Relaxed structures: F-43m GaAs(110) on R-3m CuGaO2(01-12)

3 cells of GaAs(110) on 4 of CuGaO2(01-12), with [001] along [2-1-10]; the film is strained by +4.8% and −0.3% in the plane and −1.5% along its normal. The learned potential PET-MAD placed the film on the substrate, for up to three pairs of terminations. DFT then relaxed up to 6 Å on each side of the interface, with the rest of the substrate held and the rest of the film rigid, and the same atoms of each slab alone.

The strained slab of F-43m GaAs(110) alone (36 As and 36 Ga atoms), relaxed in r2SCAN+rVV10:
72
Lattice="5.92 0 0 0 11.9525 0 0 0 35.84" pbc="T T F"
As 1.372 1.455 6.896
As 1.372 5.439 6.898
As 1.372 9.423 6.896
Ga 2.585 3.448 7.562
Ga 2.584 7.432 7.563
Ga 2.584 11.416 7.562
Ga 0.041 1.46 8.986
Ga 0.042 5.444 8.987
Ga 0.042 9.428 8.986
As 4.492 3.452 9.071
As 4.493 7.437 9.07
As 4.493 11.42 9.071
As 1.493 1.463 11.021
Ga 2.977 3.455 11.045
As 1.496 5.448 11.021
Ga 2.978 7.44 11.045
As 1.495 9.432 11.019
Ga 2.977 11.424 11.045
Ga 0.028 1.464 12.999
As 4.476 3.457 12.999
Ga 0.028 5.448 12.999
As 4.476 7.441 12.999
Ga 0.028 9.432 12.999
As 4.476 11.425 12.999
As 1.516 1.465 14.968
Ga 2.987 3.456 14.968
As 1.516 5.449 14.968
Ga 2.987 7.44 14.968
As 1.516 9.433 14.968
Ga 2.987 11.425 14.968
Ga 0.028 1.464 16.936
As 4.476 3.457 16.936
Ga 0.028 5.448 16.936
As 4.476 7.441 16.936
Ga 0.028 9.432 16.936
As 4.476 11.425 16.936
As 1.516 1.465 18.905
Ga 2.987 3.456 18.905
As 1.516 5.449 18.905
Ga 2.987 7.44 18.905
As 1.516 9.433 18.905
Ga 2.987 11.425 18.905
Ga 0.028 1.464 20.874
As 4.476 3.457 20.873
Ga 0.028 5.448 20.874
As 4.476 7.441 20.873
Ga 0.028 9.432 20.874
As 4.476 11.425 20.873
As 1.516 1.465 22.842
Ga 2.987 3.456 22.842
As 1.516 5.449 22.842
Ga 2.987 7.44 22.842
As 1.516 9.433 22.842
Ga 2.987 11.425 22.842
Ga 0.018 1.464 24.797
As 4.455 3.456 24.821
Ga 0.018 5.448 24.797
As 4.455 7.44 24.821
Ga 0.018 9.432 24.797
As 4.455 11.425 24.821
As 1.533 1.46 26.772
As 1.533 5.444 26.772
As 1.533 9.428 26.772
Ga 3.001 3.452 26.855
Ga 3.001 7.436 26.855
Ga 3.001 11.421 26.855
Ga 5.543 1.455 28.279
Ga 5.543 5.439 28.279
Ga 5.543 9.424 28.279
As 4.331 3.447 28.944
As 4.331 7.431 28.944
As 4.331 11.415 28.944
